Relaxed structures from a DFT study of W((CH3)3CN)(N(CH3)2) adsorbed on W(110)

They can include metastable forms and reference structures, such as a clean host or a free molecule. Learned potentials proposed many of the starting structures, and made any amorphous part.

A slab (C6H15N2W65), relaxed in rev-vdW-DF2 with the first 32 atoms held:
88
Lattice="10.9878 0 0 -3.6626 10.3594 0 0 0 25" pbc="T T F"
W 0 0 6
W 2.747 0 6
W 5.494 0 6
W 8.241 0 6
W -0.916 2.59 6
W 1.831 2.59 6
W 4.578 2.59 6
W 7.325 2.59 6
W -1.831 5.18 6
W 0.916 5.18 6
W 3.663 5.18 6
W 6.41 5.18 6
W -2.747 7.769 6
W 0 7.769 6
W 2.747 7.769 6
W 5.494 7.769 6
W 0.916 1.295 8.243
W 3.663 1.295 8.243
W 6.41 1.295 8.243
W 9.156 1.295 8.243
W 0 3.885 8.243
W 2.747 3.885 8.243
W 5.494 3.885 8.243
W 8.241 3.885 8.243
W -0.916 6.475 8.243
W 1.831 6.475 8.243
W 4.578 6.475 8.243
W 7.325 6.475 8.243
W -1.831 9.064 8.243
W 0.916 9.064 8.243
W 3.663 9.064 8.243
W 6.41 9.064 8.243
W -1.816 5.208 10.449
W 1.81 10.335 10.448
W 2.735 0.005 10.489
W 10.961 0.019 10.51
W -0.916 2.602 10.48
W 1.833 2.586 10.485
W 4.587 2.584 10.495
W 7.331 2.586 10.489
W 0.924 5.179 10.493
W 3.683 5.165 10.506
W 6.418 5.173 10.495
W -0.002 7.771 10.498
W 2.751 7.762 10.493
W 5.498 7.769 10.486
W 8.232 7.779 10.489
W 4.566 10.355 10.48
W 3.639 1.294 12.647
W 0.018 3.895 12.634
W -0.918 6.475 12.64
W 7.319 6.497 12.647
W 3.659 9.043 12.634
W 0.914 9.066 12.64
W 0.919 1.298 12.667
W 6.379 1.266 12.65
W 2.751 3.883 12.656
W 8.257 3.922 12.651
W 1.833 6.474 12.668
W 4.581 6.471 12.656
W -1.833 9.066 12.662
W 6.409 9.061 12.668
W 9.174 1.283 12.904
W 5.485 3.89 12.857
W 7.353 2.568 14.615
N 8.948 1.44 14.88
N 5.638 3.779 15.077
H 4.359 2.097 15.372
H 6.795 5.546 15.378
H 6.566 9.444 15.433
H 0.619 1.172 15.458
C 4.562 3.078 15.82
H 3.631 3.676 15.795
C 5.937 5.025 15.823
H 5.063 5.703 15.797
H 4.912 9.427 16.112
C 9.549 1.023 16.154
H -0.022 2.685 16.156
C 5.921 9.851 16.233
C -0.018 1.589 16.259
H 4.854 2.937 16.879
H 6.166 4.796 16.883
H 7.651 1.183 17.225
H 0.435 1.319 17.226
H 8.641 2.69 17.237
H 6.335 9.525 17.2
C 8.677 1.586 17.29
H 9.077 1.317 18.279

A slab (C6H15N2W65), relaxed in rev-vdW-DF2 with the first 32 atoms held:
88
Lattice="10.9878 0 0 -3.6626 10.3594 0 0 0 25" pbc="T T F"
W 0 0 6
W 2.747 0 6
W 5.494 0 6
W 8.241 0 6
W -0.916 2.59 6
W 1.831 2.59 6
W 4.578 2.59 6
W 7.325 2.59 6
W -1.831 5.18 6
W 0.916 5.18 6
W 3.663 5.18 6
W 6.41 5.18 6
W -2.747 7.769 6
W 0 7.769 6
W 2.747 7.769 6
W 5.494 7.769 6
W 0.916 1.295 8.243
W 3.663 1.295 8.243
W 6.41 1.295 8.243
W 9.156 1.295 8.243
W 0 3.885 8.243
W 2.747 3.885 8.243
W 5.494 3.885 8.243
W 8.241 3.885 8.243
W -0.916 6.475 8.243
W 1.831 6.475 8.243
W 4.578 6.475 8.243
W 7.325 6.475 8.243
W -1.831 9.064 8.243
W 0.916 9.064 8.243
W 3.663 9.064 8.243
W 6.41 9.064 8.243
W -0.9 2.618 10.449
W 2.726 7.745 10.448
W 0 0.012 10.48
W 1.839 2.589 10.493
W 4.598 2.575 10.506
W 7.334 2.583 10.495
W 0.914 5.181 10.498
W 3.666 5.173 10.493
W 6.414 5.179 10.485
W 9.148 5.189 10.489
W -0.012 7.774 10.489
W 5.482 7.766 10.48
W 8.214 7.788 10.51
W -0.914 10.356 10.485
W 1.84 10.353 10.495
W 4.584 10.355 10.489
W 0.934 1.305 12.634
W -0.002 3.885 12.64
W 8.234 3.908 12.647
W 1.83 6.476 12.64
W 4.574 6.454 12.634
W 0.892 9.063 12.647
W 3.667 1.293 12.656
W 9.173 1.333 12.651
W 2.748 3.884 12.668
W 5.497 3.881 12.656
W -0.918 6.476 12.662
W 7.324 6.47 12.667
W 3.632 9.036 12.651
W -1.828 9.067 12.667
W 6.401 1.301 12.857
W 6.427 9.052 12.903
W 4.607 10.338 14.614
N 6.201 9.21 14.879
N 6.556 1.192 15.077
H 7.714 2.958 15.375
H 7.415 6.823 15.442
H -2.131 8.866 15.445
H 1.613 9.87 15.374
C 5.481 0.492 15.822
H 4.551 1.091 15.798
C 6.857 2.438 15.822
H 5.983 3.116 15.798
H 0.941 0.045 16.134
H 5.766 6.862 16.13
C 6.788 7.256 16.243
C 6.799 8.786 16.154
C -2.75 9.31 16.246
H 5.774 0.35 16.881
H 7.088 2.209 16.881
H 9.613 0.128 17.233
H 7.197 6.923 17.21
H -2.301 9.034 17.213
H 4.911 9.014 17.231
C 5.951 9.383 17.29
H 6.345 9.103 18.279

A slab (C6H15N2W65), relaxed in rev-vdW-DF2 with the first 32 atoms held:
88
Lattice="10.9878 0 0 -3.6626 10.3594 0 0 0 25" pbc="T T F"
W 0 0 6
W 2.747 0 6
W 5.494 0 6
W 8.241 0 6
W -0.916 2.59 6
W 1.831 2.59 6
W 4.578 2.59 6
W 7.325 2.59 6
W -1.831 5.18 6
W 0.916 5.18 6
W 3.663 5.18 6
W 6.41 5.18 6
W -2.747 7.769 6
W 0 7.769 6
W 2.747 7.769 6
W 5.494 7.769 6
W 0.916 1.295 8.243
W 3.663 1.295 8.243
W 6.41 1.295 8.243
W 9.156 1.295 8.243
W 0 3.885 8.243
W 2.747 3.885 8.243
W 5.494 3.885 8.243
W 8.241 3.885 8.243
W -0.916 6.475 8.243
W 1.831 6.475 8.243
W 4.578 6.475 8.243
W 7.325 6.475 8.243
W -1.831 9.064 8.243
W 0.916 9.064 8.243
W 3.663 9.064 8.243
W 6.41 9.064 8.243
W 2.768 0.026 10.448
W 5.505 0.001 10.489
W -0.914 2.59 10.481
W 1.827 2.598 10.487
W 4.579 2.591 10.496
W 7.331 2.586 10.487
W 0.903 5.189 10.497
W 3.656 5.183 10.493
W 6.4 5.161 10.467
W 9.148 5.189 10.513
W 0.004 7.781 10.483
W 2.745 7.77 10.488
W 5.504 7.754 10.502
W 8.236 7.764 10.504
W 4.593 10.347 10.497
W -3.653 10.352 10.489
W 0.923 1.308 12.639
W 3.669 1.287 12.638
W 9.15 1.304 12.643
W 8.228 3.837 12.645
W 5.475 3.878 12.64
W 4.561 6.459 12.646
W 6.411 1.29 12.659
W 0.027 3.857 12.659
W 2.75 3.886 12.668
W 1.796 6.468 12.664
W 7.291 6.462 12.731
W -1.806 9.107 12.655
W 0.931 9.051 12.657
W 3.645 9.055 12.657
W -0.888 6.447 12.797
W 6.374 9.109 12.807
N -2.052 6.136 14.499
W 8.094 7.942 14.6
H 8.019 3.564 15.139
H -0.473 3.875 15.112
N 6.453 9.161 15.095
H 0.308 0.562 15.345
H 5.137 7.52 15.416
H 9.537 0.792 15.595
H 0.272 5.38 15.742
H 4.41 9.127 15.7
C 10.389 0.097 15.754
H 6.956 4.821 15.829
C 9.071 5.371 15.786
C 5.332 8.524 15.816
C 7.945 4.348 15.922
C -0.559 4.674 15.88
H -1.23 7.174 16.825
H 6.861 10.313 16.845
H 8.01 3.827 16.891
H -0.456 4.178 16.859
C -2.018 6.408 16.921
H 7.972 6.897 16.93
H 5.562 8.447 16.897
H -1.906 5.933 17.908

A slab (C6H15N2W65), relaxed in rev-vdW-DF2 with the first 32 atoms held:
88
Lattice="10.9878 0 0 -3.6626 10.3594 0 0 0 25" pbc="T T F"
W 0 0 6
W 2.747 0 6
W 5.494 0 6
W 8.241 0 6
W -0.916 2.59 6
W 1.831 2.59 6
W 4.578 2.59 6
W 7.325 2.59 6
W -1.831 5.18 6
W 0.916 5.18 6
W 3.663 5.18 6
W 6.41 5.18 6
W -2.747 7.769 6
W 0 7.769 6
W 2.747 7.769 6
W 5.494 7.769 6
W 0.916 1.295 8.243
W 3.663 1.295 8.243
W 6.41 1.295 8.243
W 9.156 1.295 8.243
W 0 3.885 8.243
W 2.747 3.885 8.243
W 5.494 3.885 8.243
W 8.241 3.885 8.243
W -0.916 6.475 8.243
W 1.831 6.475 8.243
W 4.578 6.475 8.243
W 7.325 6.475 8.243
W -1.831 9.064 8.243
W 0.916 9.064 8.243
W 3.663 9.064 8.243
W 6.41 9.064 8.243
W 5.477 7.741 10.448
W 0.004 0.006 10.504
W 2.735 0.005 10.514
W -0.898 2.586 10.502
W 1.846 2.605 10.467
W 4.584 2.586 10.487
W 7.342 2.58 10.496
W -1.833 5.181 10.488
W 0.91 5.185 10.493
W 3.662 5.179 10.496
W 6.412 5.169 10.489
W -0.013 7.779 10.496
W 2.738 7.771 10.486
W 8.232 7.763 10.484
W 1.831 10.358 10.481
W 4.588 10.353 10.488
W 3.703 1.322 12.646
W 6.399 1.297 12.642
W 0.009 3.907 12.646
W 2.747 3.905 12.64
W 4.588 6.471 12.638
W 3.652 9.053 12.639
W 0.914 1.331 12.732
W 5.499 3.885 12.658
W 8.244 3.905 12.656
W -0.921 6.511 12.664
W 1.831 6.471 12.668
W 7.343 6.465 12.658
W 0.95 9.048 12.656
W 6.377 9.026 12.654
W 9.102 1.314 12.806
W -1.795 9.05 12.801
N -1.898 10.246 14.506
W 10.771 0.081 14.601
N 9.076 1.224 15.095
H 3.957 1.535 15.094
H 0.725 9.422 15.154
H 4.149 9.882 15.345
H -0.805 3.013 15.415
H 7.007 1.104 15.593
H 8.424 3.162 15.697
C 2.532 0.026 15.79
C 7.946 0.534 15.754
H 2.442 2.21 15.767
C 9.301 2.495 15.814
H -0.5 8.29 15.803
C 3.182 1.405 15.882
C -0.068 9.294 15.92
H 8.125 0.456 16.844
H 3.706 1.525 16.845
H 0.753 0.674 16.911
H 9.448 2.305 16.896
H -2.656 9.24 16.871
H 0.427 9.365 16.903
C -2.153 10.221 16.932
H -1.665 10.284 17.918

A slab (C6H15N2W65), relaxed in rev-vdW-DF2 with the first 32 atoms held:
88
Lattice="10.9878 0 0 -3.6626 10.3594 0 0 0 25" pbc="T T F"
W 0 0 6
W 2.747 0 6
W 5.494 0 6
W 8.241 0 6
W -0.916 2.59 6
W 1.831 2.59 6
W 4.578 2.59 6
W 7.325 2.59 6
W -1.831 5.18 6
W 0.916 5.18 6
W 3.663 5.18 6
W 6.41 5.18 6
W -2.747 7.769 6
W 0 7.769 6
W 2.747 7.769 6
W 5.494 7.769 6
W 0.916 1.295 8.243
W 3.663 1.295 8.243
W 6.41 1.295 8.243
W 9.156 1.295 8.243
W 0 3.885 8.243
W 2.747 3.885 8.243
W 5.494 3.885 8.243
W 8.241 3.885 8.243
W -0.916 6.475 8.243
W 1.831 6.475 8.243
W 4.578 6.475 8.243
W 7.325 6.475 8.243
W -1.831 9.064 8.243
W 0.916 9.064 8.243
W 3.663 9.064 8.243
W 6.41 9.064 8.243
W 0.946 5.216 10.433
W 2.724 0.017 10.507
W 5.481 0.002 10.494
W 10.977 0.008 10.511
W 1.833 2.594 10.499
W 4.574 2.589 10.492
W 7.324 2.579 10.496
W 10.061 2.572 10.498
W -1.817 5.178 10.482
W 3.68 5.177 10.494
W 6.425 5.164 10.494
W -2.746 7.768 10.473
W -0.006 7.782 10.486
W 2.75 7.777 10.492
W 5.497 7.76 10.484
W 4.568 10.344 10.474
W 0.067 3.967 12.61
W 7.338 6.436 12.634
W 1.847 6.48 12.622
W 6.407 9.008 12.643
W -1.829 9.068 12.643
W 3.646 9.06 12.642
W 3.618 1.298 12.676
W 6.398 1.289 12.651
W 9.123 1.269 12.718
W 2.785 3.878 12.671
W 5.496 3.87 12.672
W -0.93 6.505 12.655
W 4.58 6.462 12.657
W 0.912 9.069 12.664
W 0.875 1.294 12.826
W 8.258 3.839 12.769
N 10.373 1.236 14.505
W -0.938 3.184 14.702
H 6.205 8.817 14.821
H -0.568 6.288 15.089
H -2.999 9.146 15.128
C 6.965 9.292 15.502
H 4.506 10.342 15.644
C 10.303 0.397 15.757
C -1.121 5.988 15.999
H -2.128 6.444 15.974
N -1.203 4.538 16.109
C 8.88 0.467 16.332
H 1.368 0.874 16.3
H 6.857 8.704 16.43
H 8.537 1.504 16.462
C 0.362 0.946 16.742
H -0.561 6.412 16.855
H 0.183 2.007 16.985
H 5.173 10.316 17.307
C 9.333 4.168 17.447
H 9.251 3.08 17.561
H 0.344 0.377 17.684
H 8.338 4.605 17.653
H -0.952 4.541 18.215
